Relaxed structures: Ag3Ga2AlSe6

In Ag3Ga2AlSe6, one Ga atom in 4 (site 2 of 3) was replaced by Ge, Cd or Sn. All runs used one cell of 24 atoms, in which the atoms and the lattice relaxed.

Ge substituting for Ga (site 2 of 3) in Ag3Ga2AlSe6 (I-4), 1 in 4, spin-polarized, relaxed in r2SCAN:
{"group": "I-4", "cell": {"a": 6.019, "c": 33.346}, "sites": [["Ag", "2a", 0, 0, 0], ["Ag", "2c", 0, 0.5, 0.25], ["Ag", "4e", 0, 0, 0.3349], ["Ag", "4f", 0, 0.5, 0.5813], ["Al", "4f", 0, 0.5, 0.0823], ["Ga", "2b", 0, 0, 0.5], ["Ga", "4e", 0, 0, 0.1637], ["Ge", "2d", 0, 0.5, 0.75], ["Se", "8g", 0.2144, 0.7479, 0.4587], ["Se", "8g", 0.2182, 0.7494, 0.1226], ["Se", "8g", 0.2248, 0.7601, 0.7942]]}

Ge substituting for Ga (site 2 of 3) in Ag3Ga2AlSe6 (I-4), 1 in 4, spin-polarized, relaxed in PBEsol:
{"group": "I-4", "cell": {"a": 5.923, "c": 33.593}, "sites": [["Ag", "2a", 0, 0, 0], ["Ag", "2c", 0, 0.5, 0.25], ["Ag", "4e", 0, 0, 0.3346], ["Ag", "4f", 0, 0.5, 0.5815], ["Al", "4f", 0, 0.5, 0.0825], ["Ga", "2b", 0, 0, 0.5], ["Ga", "4e", 0, 0, 0.164], ["Ge", "2d", 0, 0.5, 0.75], ["Se", "8g", 0.2217, 0.7479, 0.4587], ["Se", "8g", 0.2258, 0.7495, 0.1229], ["Se", "8g", 0.2316, 0.7596, 0.7939]]}

Cd substituting for Ga (site 2 of 3) in Ag3Ga2AlSe6 (I-4), 1 in 4, relaxed in r2SCAN:
{"group": "I-4", "cell": {"a": 6.009, "c": 33.522}, "sites": [["Ag", "2a", 0, 0, 0], ["Ag", "2c", 0, 0.5, 0.25], ["Ag", "4e", 0, 0, 0.3371], ["Ag", "4f", 0, 0.5, 0.5798], ["Al", "4f", 0, 0.5, 0.0829], ["Cd", "2d", 0, 0.5, 0.75], ["Ga", "2b", 0, 0, 0.5], ["Ga", "4e", 0, 0, 0.1647], ["Se", "8g", 0.2136, 0.7462, 0.459], ["Se", "8g", 0.2198, 0.7544, 0.1217], ["Se", "8g", 0.2352, 0.7645, 0.7962]]}

Cd substituting for Ga (site 2 of 3) in Ag3Ga2AlSe6 (I-4), 1 in 4, relaxed in PBEsol:
{"group": "I-4", "cell": {"a": 5.912, "c": 33.768}, "sites": [["Ag", "2a", 0, 0, 0], ["Ag", "2c", 0, 0.5, 0.25], ["Ag", "4e", 0, 0, 0.3374], ["Ag", "4f", 0, 0.5, 0.5801], ["Al", "4f", 0, 0.5, 0.0832], ["Cd", "2d", 0, 0.5, 0.75], ["Ga", "2b", 0, 0, 0.5], ["Ga", "4e", 0, 0, 0.1653], ["Se", "8g", 0.2206, 0.7461, 0.4589], ["Se", "8g", 0.2262, 0.7553, 0.1221], ["Se", "8g", 0.2378, 0.2416, 0.2043]]}

Sn substituting for Ga (site 2 of 3) in Ag3Ga2AlSe6 (I-4), 1 in 4, spin-polarized, relaxed in r2SCAN:
{"group": "I-4", "cell": {"a": 6.032, "c": 33.866}, "sites": [["Ag", "2a", 0, 0, 0], ["Ag", "2c", 0, 0.5, 0.25], ["Ag", "4e", 0, 0, 0.3379], ["Ag", "4f", 0, 0.5, 0.579], ["Al", "4f", 0, 0.5, 0.0812], ["Ga", "2b", 0, 0, 0.5], ["Ga", "4e", 0, 0, 0.1608], ["Se", "8g", 0.2133, 0.7469, 0.4595], ["Se", "8g", 0.2198, 0.7512, 0.1203], ["Se", "8g", 0.2279, 0.2361, 0.2022], ["Sn", "2d", 0, 0.5, 0.75]]}

Sn substituting for Ga (site 2 of 3) in Ag3Ga2AlSe6 (I-4), 1 in 4, spin-polarized, relaxed in PBEsol:
{"group": "I-4", "cell": {"a": 5.936, "c": 34.074}, "sites": [["Ag", "2a", 0, 0, 0], ["Ag", "2c", 0, 0.5, 0.25], ["Ag", "4e", 0, 0, 0.3375], ["Ag", "4f", 0, 0.5, 0.5794], ["Al", "4f", 0, 0.5, 0.0815], ["Ga", "2b", 0, 0, 0.5], ["Ga", "4e", 0, 0, 0.1613], ["Se", "8g", 0.2204, 0.7468, 0.4594], ["Se", "8g", 0.2273, 0.7515, 0.1206], ["Se", "8g", 0.2281, 0.2433, 0.2025], ["Sn", "2d", 0, 0.5, 0.75]]}
